Relaxed structures from a DFT study of Sc on C's site in C (Fd-3m)

They can include metastable forms and reference structures, such as a clean host or a free molecule. Learned potentials proposed many of the starting structures, and made any amorphous part.

A periodic cell (C255Sc, charge +1, net moment 2 μB), relaxed in r2SCAN:
256
Lattice="-7.1201 7.1201 7.1201 7.1201 -7.1201 7.1201 7.1201 7.1201 -7.1201" pbc="T T T"
C 6.226 6.227 -6.224
C 7.114 5.343 -5.339
C 5.339 7.118 -5.335
C 6.227 4.45 -4.449
C 4.451 6.23 -4.446
C 3.564 3.561 -3.557
C 7.116 3.56 -3.56
C 5.341 5.34 -3.558
C 3.566 7.126 -3.558
C 2.679 2.673 -2.666
C 6.228 2.67 -2.67
C 4.453 4.451 -2.668
C 8.007 4.451 -2.673
C 2.684 6.244 -2.669
C 6.23 6.23 -2.67
C 4.452 8.013 -2.671
C 3.564 1.782 -1.779
C 7.116 1.779 -1.779
C 1.806 3.572 -1.768
C 5.342 3.559 -1.78
C 8.9 3.558 -1.782
C 3.568 5.346 -1.778
C 7.12 5.339 -1.78
C 1.784 7.127 -1.782
C 5.341 7.121 -1.781
C 3.558 8.903 -1.785
C 2.677 0.894 -0.887
C 6.227 0.891 -0.89
C 4.453 2.671 -0.888
C 8.007 2.667 -0.889
C 6.23 4.446 -0.893
C 2.685 4.458 -0.882
C 0.898 6.243 -0.884
C 4.454 6.231 -0.892
C 2.667 8.014 -0.897
C 9.748 0.87 -0.849
C 0.941 2.677 -0.84
C 0.001 -0.002 0.004
C 3.561 0.007 -0.005
C 7.114 0 0.003
C 10.671 -0.016 0.024
C 1.805 1.782 0.024
C 5.341 1.782 0.001
C 8.882 1.777 0.017
C 0.016 3.568 0.024
C 3.568 3.561 0.006
C 7.12 3.56 -0.001
C 1.785 5.344 0.005
C 5.343 5.334 -0.006
C -0.002 7.125 0.003
C 3.559 7.121 -0.005
C 1.756 8.902 -0.025
C 2.62 9.797 0.839
C 2.663 -0.877 0.882
C 6.226 -0.885 0.888
C 9.783 -0.899 0.904
C 0.892 0.893 0.896
C 4.451 0.894 0.89
C 8 0.889 0.9
C 11.567 0.885 0.9
C -0.885 2.672 0.9
C 2.684 2.671 0.904
C 6.23 2.67 0.891
C 9.789 2.667 0.893
C 4.454 4.448 0.891
C 8.011 4.448 0.889
C 0.898 4.456 0.904
C -0.89 6.24 0.9
C 2.673 6.232 0.892
C 6.226 6.217 0.877
C 0.883 8.013 0.887
C 4.448 8.01 0.876
C 0.876 11.576 0.882
C 3.516 8.909 1.72
C 3.551 -1.757 1.764
C 7.121 -1.777 1.779
C 10.681 -1.785 1.788
C 1.776 0.005 1.781
C 5.339 0.005 1.779
C 8.896 0 1.786
C 0.001 1.78 1.785
C 3.566 1.781 1.787
C 7.116 1.781 1.784
C 10.679 1.78 1.783
C -1.78 3.56 1.783
C 1.784 3.558 1.788
C 5.341 3.559 1.781
C 8.9 3.56 1.78
C -0.001 5.343 1.785
C 3.56 5.335 1.781
C 7.121 5.337 1.779
C -1.782 7.124 1.784
C 1.775 7.118 1.778
C 5.348 7.111 1.771
C -0.006 8.9 1.779
C -1.782 10.674 1.786
C 1.756 10.688 1.764
C 4.224 10.012 2.379
C 6.23 -2.658 2.671
C 9.796 -2.668 2.674
C 2.628 -2.629 2.65
C 0.879 -0.88 2.669
C 4.447 -0.88 2.665
C 8.012 -0.885 2.674
C -0.892 0.891 2.673
C 2.67 0.892 2.672
C 6.228 0.893 2.672
C 9.79 0.891 2.673
C -2.67 2.67 2.672
C 0.89 2.668 2.674
C 4.452 2.669 2.673
C 8.009 2.67 2.67
C -0.892 4.45 2.673
C 2.667 4.443 2.674
C 6.23 4.446 2.669
C -2.671 6.23 2.67
C 0.883 6.227 2.673
C 4.449 6.216 2.67
C -0.894 8.012 2.672
C 2.656 8.01 2.669
C -2.67 9.788 2.673
C 0.879 9.792 2.665
C 3.517 10.721 3.515
C 7.18 -3.518 3.571
C 1.762 -1.763 3.557
C 5.345 -1.769 3.555
C 8.924 -1.757 3.562
C -0.005 0.004 3.561
C 3.559 0.003 3.56
C 7.121 0.005 3.56
C -1.781 1.781 3.561
C 1.779 1.779 3.562
C 5.339 1.78 3.561
C 8.899 1.782 3.559
C -0.007 3.553 3.562
C 3.558 3.555 3.563
C 7.118 3.559 3.558
C -1.783 5.34 3.559
C 1.756 5.315 3.562
C 5.338 5.332 3.562
C -3.56 7.121 3.559
C -0.006 7.118 3.56
C 3.517 7.061 3.569
C -1.781 8.901 3.561
C 1.767 8.894 3.555
C 4.464 -2.657 4.436
C 2.668 -0.888 4.447
C 8.01 0.894 4.449
C -0.894 2.667 4.449
C 6.226 2.669 4.448
C 9.788 2.671 4.446
C 8.009 4.448 4.446
C -2.672 4.451 4.446
C -0.894 6.23 4.449
C -2.67 8.013 4.448
C 2.656 9.776 4.436
C 8.06 -2.621 4.458
C 6.235 -0.88 4.453
C 0.889 0.889 4.45
C 4.45 0.891 4.45
C 2.668 2.666 4.452
C 0.876 4.436 4.452
C 4.446 4.44 4.454
C 2.62 6.179 4.458
C 6.229 6.216 4.45
C 0.879 8.005 4.453
C 6.52 -4.229 4.673
C 4.224 7.718 4.674
C 3.562 -1.782 5.338
C 7.136 -1.757 5.348
C 1.78 0 5.34
C 5.34 0.003 5.341
C -0.002 1.778 5.339
C 3.56 1.778 5.34
C 7.113 1.781 5.334
C -1.783 3.561 5.335
C 1.774 3.551 5.342
C 5.337 3.555 5.341
C 8.894 3.561 5.332
C -3.562 5.346 5.332
C -0.008 5.335 5.339
C 7.118 5.335 5.34
C -5.335 7.121 5.34
C -1.782 7.126 5.334
C 1.756 7.104 5.348
C 7.181 -5.33 5.384
C 5.386 -3.518 5.382
C 3.547 5.313 5.352
C 5.331 7.062 5.381
C 3.518 8.856 5.382
C 6.23 -6.23 6.243
C 4.464 -4.464 6.243
C 2.674 -2.674 6.226
C 0.891 -0.892 6.228
C 4.453 -0.888 6.231
C -0.89 0.889 6.227
C 2.673 0.889 6.227
C 6.228 0.892 6.23
C -2.674 2.673 6.22
C 0.889 2.665 6.228
C 4.448 2.666 6.231
C 7.996 2.671 6.216
C 2.662 4.435 6.238
C 6.225 4.443 6.232
C -4.459 4.458 6.215
C -0.895 4.452 6.224
C -2.672 6.243 6.216
C 0.876 6.221 6.237
C 6.249 -2.629 6.271
C 4.441 6.18 6.279
C 5.345 -5.346 7.132
C 3.562 -3.562 7.119
C 1.781 -1.782 7.119
C 5.343 -1.763 7.138
C 0.001 -0.001 7.117
C 3.56 -0.001 7.119
C -1.782 1.781 7.112
C 1.786 1.776 7.114
C 5.337 1.779 7.121
C -3.573 3.572 7.093
C -0.002 3.559 7.115
C 3.558 3.551 7.126
C 7.112 3.558 7.115
C -5.345 5.344 7.114
C 1.775 5.334 7.125
C 5.338 5.316 7.143
C -1.782 5.363 7.096
C 4.453 -2.669 8.013
C 2.672 -0.892 8.009
C 0.902 0.894 7.997
C 4.449 0.889 8.011
C -0.891 2.67 7.997
C 2.671 2.666 8.011
C 6.226 2.668 8.01
C 0.888 4.446 8.012
C 4.448 4.436 8.024
C -2.679 4.498 7.96
C -1.79 3.6 8.842
C 3.56 -1.781 8.9
C 1.783 -0.001 8.899
C 0.009 1.771 8.891
C 3.56 1.778 8.901
C 1.785 3.56 8.902
C -0.823 0.822 9.722
C 2.673 -2.674 9.79
C 0.903 -0.903 9.794
C 2.673 0.889 9.789
C 0.904 2.671 9.791
C 3.56 -3.561 10.678
C 1.786 -1.786 10.677
C 0.009 -0.009 10.672
C 1.788 1.781 10.682
Sc -2 2.003 10.902
C 2.672 -0.889 11.566
C 0.904 0.89 11.572
C 0.888 -0.888 13.347

A periodic cell (C255Sc, charge +1, net moment 2 μB), relaxed in HSE06:
256
Lattice="-7.0907 7.0907 7.0907 7.0907 -7.0907 7.0907 7.0907 7.0907 -7.0907" pbc="T T T"
C 6.202 6.203 -6.2
C 7.085 5.321 -5.318
C 5.318 7.09 -5.314
C 9.706 4.474 -4.452
C 6.202 4.432 -4.431
C 4.434 6.205 -4.429
C 10.59 3.589 -3.583
C 3.551 3.546 -3.543
C 7.087 3.546 -3.546
C 5.319 5.319 -3.544
C 3.553 7.098 -3.544
C 2.669 2.662 -2.655
C 6.202 2.659 -2.659
C 4.435 4.433 -2.658
C 7.973 4.433 -2.662
C 2.674 6.218 -2.659
C 6.205 6.205 -2.659
C 4.435 7.98 -2.66
C 3.551 1.775 -1.771
C 7.087 1.772 -1.772
C 5.32 3.544 -1.773
C 8.863 3.544 -1.774
C 1.798 3.556 -1.761
C 3.554 5.323 -1.772
C 7.091 5.317 -1.773
C 1.777 7.097 -1.775
C 5.32 7.092 -1.774
C 3.544 8.865 -1.778
C 10.591 1.735 -1.729
C 2.667 0.89 -0.883
C 6.202 0.887 -0.886
C 4.435 2.66 -0.885
C 7.973 2.656 -0.885
C 2.673 4.438 -0.88
C 6.205 4.428 -0.89
C 0.894 6.215 -0.881
C 4.436 6.204 -0.889
C 2.656 7.98 -0.894
C 9.706 0.866 -0.844
C 0.938 2.661 -0.838
C 0.003 -0.001 0.003
C 3.548 0.006 -0.004
C 7.085 0 0.004
C 10.627 -0.014 0.023
C 1.8 1.775 0.025
C 5.319 1.774 0.001
C 8.845 1.771 0.018
C 3.554 3.546 0.006
C 7.091 3.545 -0.001
C 0.016 3.551 0.02
C 1.778 5.321 0.004
C 5.321 5.311 -0.007
C -0.001 7.094 0.002
C 3.545 7.091 -0.006
C 1.748 8.863 -0.026
C 3.532 10.647 -0.026
C 2.608 9.758 0.834
C 2.653 -0.873 0.878
C 6.202 -0.882 0.885
C 9.743 -0.895 0.9
C 0.89 0.89 0.892
C 4.434 0.889 0.887
C 7.967 0.885 0.897
C 11.521 0.882 0.895
C -0.881 2.661 0.895
C 2.675 2.659 0.901
C 6.205 2.659 0.887
C 9.749 2.656 0.889
C 0.894 4.436 0.898
C 4.436 4.429 0.887
C 7.979 4.43 0.885
C -0.886 6.213 0.896
C 2.662 6.205 0.887
C 6.201 6.191 0.873
C 0.879 7.979 0.883
C 4.431 7.975 0.872
C 0.872 11.529 0.877
C 3.497 8.865 1.711
C 3.536 -1.75 1.758
C 7.093 -1.77 1.772
C 10.638 -1.777 1.779
C 1.77 0.005 1.774
C 5.318 0.004 1.772
C 8.86 0.001 1.778
C 0.002 1.772 1.777
C 3.553 1.774 1.78
C 7.087 1.773 1.777
C 10.636 1.772 1.776
C -1.772 3.545 1.775
C 1.777 3.543 1.779
C 5.32 3.544 1.774
C 8.865 3.545 1.773
C -0.001 5.32 1.777
C 3.545 5.312 1.773
C 7.093 5.315 1.772
C -1.773 7.094 1.776
C 1.766 7.087 1.769
C 5.326 7.08 1.762
C -0.006 8.863 1.77
C -1.774 10.63 1.778
C 1.747 10.644 1.756
C 4.184 9.984 2.358
C 9.758 -2.656 2.663
C 6.209 -2.649 2.664
C 0.876 -0.876 2.658
C 4.43 -0.878 2.655
C 7.981 -0.881 2.663
C -0.888 0.888 2.661
C 2.66 0.888 2.661
C 6.203 0.888 2.661
C 9.75 0.888 2.661
C -2.659 2.659 2.66
C 0.887 2.657 2.662
C 4.435 2.658 2.662
C 7.977 2.659 2.659
C -0.888 4.431 2.661
C 2.657 4.424 2.662
C 6.206 4.428 2.658
C -2.659 6.204 2.658
C 0.879 6.2 2.661
C 4.431 6.19 2.658
C -0.89 7.978 2.66
C 2.642 7.976 2.658
C -2.658 9.747 2.661
C 0.875 9.752 2.653
C 1.754 -1.755 3.544
C 5.324 -1.762 3.541
C 8.891 -1.748 3.548
C -0.004 0.004 3.546
C 3.545 0.003 3.545
C 7.092 0.004 3.545
C -1.773 1.773 3.546
C 1.772 1.771 3.547
C 5.318 1.773 3.546
C 8.863 1.774 3.544
C -3.544 3.544 3.543
C -0.006 3.538 3.546
C 3.544 3.54 3.548
C 7.09 3.545 3.544
C -1.775 5.318 3.544
C 1.748 5.292 3.545
C 5.317 5.31 3.546
C 3.498 7.03 3.547
C -3.544 7.091 3.544
C -0.006 7.088 3.545
C -1.773 8.864 3.546
C 1.758 8.858 3.54
C 7.159 -3.499 3.56
Sc 5.094 9.08 3.759
C 4.446 -2.648 4.419
C 8.028 -2.612 4.435
C 2.658 -0.884 4.429
C 6.21 -0.878 4.434
C 0.886 0.886 4.432
C 4.432 0.887 4.432
C 7.977 0.889 4.43
C -0.889 2.656 4.431
C 2.658 2.655 4.433
C 6.202 2.658 4.429
C 9.749 2.66 4.428
C -2.66 4.432 4.428
C 0.872 4.417 4.433
C 4.428 4.422 4.434
C 7.977 4.43 4.427
C -4.429 6.205 4.428
C -0.89 6.203 4.431
C 2.608 6.152 4.44
C 6.206 6.192 4.429
C -2.658 7.979 4.43
C 0.875 7.971 4.434
C 2.643 9.736 4.418
C 6.478 -4.236 4.63
C 4.185 7.677 4.666
C 3.548 -1.775 5.316
C 7.107 -1.753 5.324
C 1.774 0 5.318
C 5.318 0.002 5.318
C -0.001 1.771 5.317
C 3.546 1.77 5.317
C 7.084 1.773 5.311
C -1.775 3.545 5.314
C 1.767 3.537 5.319
C 5.316 3.541 5.318
C 8.858 3.546 5.309
C -3.546 5.323 5.31
C -0.008 5.312 5.317
C 3.533 5.292 5.329
C 7.09 5.314 5.317
C -5.311 7.092 5.318
C -1.774 7.096 5.313
C 1.748 7.074 5.326
C 7.159 -5.304 5.366
C 5.368 -3.506 5.358
C 5.316 7.039 5.354
C 6.209 -6.2 6.215
C 4.446 -4.444 6.216
C 2.663 -2.663 6.2
C 6.221 -2.622 6.242
C 0.888 -0.888 6.203
C 4.435 -0.885 6.205
C -0.885 0.885 6.201
C 2.663 0.885 6.201
C 6.203 0.888 6.204
C -2.662 2.661 6.195
C 0.886 2.654 6.203
C 4.431 2.655 6.205
C 7.963 2.66 6.19
C -4.44 4.439 6.189
C -0.89 4.432 6.199
C 2.651 4.416 6.212
C 6.2 4.426 6.205
C -2.66 6.216 6.192
C 0.872 6.195 6.211
C 4.421 6.158 6.249
C 5.324 -5.323 7.102
C 3.548 -3.548 7.089
C 1.774 -1.774 7.089
C 5.322 -1.757 7.107
C 0.002 -0.001 7.088
C 3.546 -0.001 7.089
C -1.774 1.773 7.083
C 1.78 1.769 7.084
C 5.316 1.771 7.091
C -0.001 3.544 7.087
C 3.545 3.537 7.096
C 7.083 3.544 7.085
C -5.323 5.323 7.085
C -1.773 5.338 7.069
C 1.768 5.312 7.095
C 5.318 5.296 7.111
C -2.67 4.476 7.931
C 4.435 -2.658 7.979
C 2.662 -0.888 7.975
C 0.901 0.89 7.965
C 4.432 0.886 7.977
C -0.885 2.656 7.965
C 2.662 2.655 7.978
C 6.2 2.658 7.976
C 0.885 4.427 7.98
C 4.43 4.42 7.989
C -1.775 3.581 8.812
C 3.546 -1.774 8.863
C 1.777 -0.001 8.862
C 0.013 1.765 8.855
C 3.547 1.771 8.864
C 1.78 3.545 8.865
C 2.663 -2.663 9.749
C -0.816 0.818 9.681
C 2.663 0.885 9.749
C 0.901 -0.899 9.753
C 0.902 2.662 9.751
C 1.78 -1.779 10.633
C 0.013 -0.009 10.629
C 1.782 1.774 10.638
C 0.902 0.887 11.526
C 0.885 -0.884 13.291

A periodic cell (C255Sc, charge +1), relaxed in HSE06:
256
Lattice="-7.0907 7.0907 7.0907 7.0907 -7.0907 7.0907 7.0907 7.0907 -7.0907" pbc="T T T"
C 6.202 6.2 -6.194
C 7.085 5.321 -5.314
C 5.317 7.088 -5.31
C 6.201 4.431 -4.428
C 4.431 6.202 -4.426
C 3.545 3.544 -3.542
C 7.087 3.546 -3.544
C 5.317 5.317 -3.542
C 3.548 7.093 -3.542
C 2.66 2.66 -2.657
C 6.202 2.658 -2.659
C 4.432 4.431 -2.657
C 7.975 4.433 -2.662
C 2.665 6.211 -2.658
C 6.204 6.204 -2.659
C 4.433 7.978 -2.66
C 3.545 1.776 -1.773
C 7.087 1.773 -1.771
C 1.779 3.549 -1.768
C 5.318 3.543 -1.774
C 8.867 3.545 -1.772
C 3.547 5.32 -1.771
C 7.091 5.316 -1.773
C 1.774 7.093 -1.773
C 5.318 7.091 -1.774
C 3.544 8.865 -1.777
C 10.604 1.741 -1.713
C 2.66 0.892 -0.887
C 6.201 0.889 -0.887
C 0.908 2.656 -0.863
C 4.432 2.66 -0.886
C 7.975 2.656 -0.885
C 2.663 4.434 -0.883
C 6.204 4.426 -0.892
C 0.889 6.209 -0.883
C 4.434 6.204 -0.888
C 2.657 7.979 -0.891
C 9.704 0.863 -0.836
C 0.003 -0.002 0.009
C 3.545 0.011 -0.008
C 7.085 0.003 0.004
C 10.626 -0.02 0.033
C 1.784 1.776 0.012
C 5.317 1.776 0
C 8.845 1.772 0.022
C 12.412 1.766 0.012
C 0.004 3.548 0.008
C 3.547 3.546 0.003
C 7.091 3.544 -0.001
C 10.637 3.543 0.003
C 1.775 5.32 0.003
C 5.321 5.308 -0.01
C 0 7.092 0.002
C 3.546 7.093 -0.002
C 1.754 8.864 -0.021
C 2.613 9.773 0.837
C 2.651 -0.868 0.876
C 6.202 -0.877 0.883
C 9.742 -0.898 0.905
C 0.888 0.89 0.891
C 4.431 0.892 0.885
C 7.966 0.885 0.899
C 11.52 0.881 0.899
C -0.884 2.66 0.893
C 2.665 2.66 0.893
C 6.204 2.659 0.886
C 9.748 2.657 0.893
C 0.889 4.434 0.891
C 4.434 4.429 0.886
C 7.98 4.427 0.884
C -0.886 6.21 0.893
C 2.664 6.207 0.889
C 6.205 6.184 0.866
C 0.884 7.98 0.886
C 4.44 7.984 0.872
C 0.872 11.531 0.878
C 3.513 8.895 1.714
C 7.093 -1.764 1.771
C 10.635 -1.781 1.785
C 3.536 -1.74 1.753
C 1.768 0.008 1.773
C 5.317 0.007 1.77
C 8.859 0 1.782
C -0.001 1.773 1.776
C 3.548 1.775 1.776
C 7.086 1.773 1.778
C 10.635 1.771 1.778
C -1.772 3.545 1.775
C 1.774 3.544 1.775
C 5.318 3.544 1.773
C 8.864 3.543 1.774
C 0 5.32 1.774
C 3.546 5.315 1.776
C 7.095 5.31 1.771
C -1.773 7.093 1.775
C 1.776 7.091 1.773
C 5.342 7.073 1.755
C -0.004 8.863 1.772
C -1.774 10.627 1.782
C 1.748 10.65 1.759
C 2.613 -2.609 2.637
C 9.751 -2.66 2.665
C 6.21 -2.64 2.656
C 0.875 -0.875 2.658
C 4.429 -0.874 2.654
C 7.978 -0.882 2.664
C -0.889 0.888 2.662
C 2.658 0.89 2.66
C 6.202 0.889 2.661
C 9.749 0.886 2.663
C -2.658 2.658 2.661
C 0.886 2.658 2.661
C 4.433 2.658 2.66
C 7.976 2.658 2.66
C -0.887 4.432 2.66
C 2.657 4.426 2.662
C 6.207 4.426 2.658
C -2.659 6.205 2.658
C 0.884 6.203 2.663
C 4.44 6.19 2.667
C 7.998 6.182 2.662
C -0.889 7.978 2.66
C 2.652 7.989 2.672
C -2.66 9.746 2.664
C 0.877 9.754 2.655
C 3.513 -3.486 3.514
C 1.754 -1.751 3.545
C 5.321 -1.761 3.54
C 8.875 -1.761 3.55
C -0.005 0.005 3.547
C 3.544 0.005 3.545
C 7.09 0.003 3.547
C -1.774 1.773 3.546
C 1.772 1.773 3.546
C 5.317 1.773 3.546
C 8.862 1.773 3.546
C -3.543 3.543 3.543
C -0.005 3.541 3.545
C 3.544 3.54 3.547
C 7.09 3.542 3.545
C -1.774 5.319 3.543
C 1.754 5.297 3.547
C -0.004 7.09 3.545
C -1.774 8.863 3.546
C 1.76 8.863 3.546
Sc 4.94 8.863 3.546
C 7.117 -3.525 3.555
C 5.321 5.306 3.552
C 3.513 7.031 3.578
C 4.44 -2.644 4.425
C 7.998 -2.636 4.429
C 2.657 -0.881 4.43
C 6.207 -0.88 4.434
C 0.886 0.887 4.431
C 4.433 0.888 4.431
C 7.976 0.888 4.432
C -0.889 2.657 4.43
C 2.658 2.655 4.432
C 6.202 2.656 4.431
C 9.749 2.659 4.429
C -2.66 4.434 4.427
C 0.875 4.42 4.433
C 4.429 4.419 4.438
C 7.978 4.427 4.428
C -0.889 6.205 4.429
C 6.21 6.186 4.435
C -2.66 7.981 4.428
C 0.877 7.973 4.437
C 2.652 9.738 4.42
C 6.328 -4.335 4.529
C 2.613 6.154 4.455
C 4.201 7.656 4.753
C 7.117 -5.309 5.339
C 5.342 -3.527 5.337
C 3.546 -1.77 5.316
C 7.095 -1.765 5.321
C 1.774 0.001 5.317
C 5.318 0.001 5.318
C -0.001 1.772 5.316
C 3.548 1.77 5.316
C 7.086 1.772 5.314
C -1.774 3.548 5.311
C 1.768 3.537 5.319
C 5.317 3.538 5.321
C 8.859 3.546 5.31
C -3.546 5.326 5.307
C -0.006 5.315 5.315
C 3.536 5.285 5.339
C 7.093 5.309 5.321
C -5.316 7.093 5.317
C -1.774 7.1 5.309
C 1.748 7.076 5.333
C 5.332 7.019 5.39
C 6.21 -6.208 6.224
C 4.44 -4.439 6.22
C 2.664 -2.661 6.203
C 6.205 -2.639 6.226
C 0.889 -0.889 6.201
C 4.434 -0.884 6.206
C -0.884 0.885 6.199
C 2.665 0.886 6.199
C 6.204 0.887 6.205
C -2.662 2.664 6.193
C 0.888 2.655 6.2
C 4.431 2.654 6.207
C 7.966 2.66 6.193
C -4.44 4.443 6.187
C -0.889 4.436 6.195
C 2.651 4.413 6.216
C 6.202 4.422 6.209
C -2.661 6.223 6.187
C 0.872 6.196 6.214
C 4.424 6.142 6.268
C 1.775 -1.775 7.089
C 5.321 -1.763 7.101
C 0.004 -0.003 7.084
C 3.547 -0.001 7.089
C -1.77 1.779 7.08
C 1.784 1.769 7.079
C 5.317 1.77 7.092
C 0.003 3.548 7.083
C 3.545 3.534 7.099
C 7.085 3.542 7.088
C -3.555 3.565 7.059
C -5.323 5.325 7.085
C -1.772 5.35 7.059
C 1.768 5.311 7.098
C 5.319 5.286 7.123
C -2.667 4.494 7.915
C 4.434 -2.658 7.98
C 2.663 -0.889 7.975
C 0.908 0.889 7.955
C 4.432 0.885 7.978
C -0.88 2.662 7.959
C 2.66 2.653 7.979
C 6.201 2.656 7.979
C 0.885 4.429 7.98
C 4.43 4.413 7.996
C 0.026 1.764 8.843
C -1.759 3.617 8.792
C 3.547 -1.775 8.863
C 1.779 -0.004 8.86
C 3.545 1.769 8.865
C 1.775 3.543 8.866
C -2.89 2.98 9.429
C 2.665 -2.666 9.75
C -0.762 0.789 9.653
C 2.66 0.885 9.749
C 0.892 2.66 9.749
C 1.784 -1.785 10.633
C 0.026 -0.021 10.628
C 3.545 0.001 10.633
C 1.774 1.773 10.637
C 2.66 -0.885 11.517
C 0.892 0.885 11.524
C 0.885 -0.884 13.293
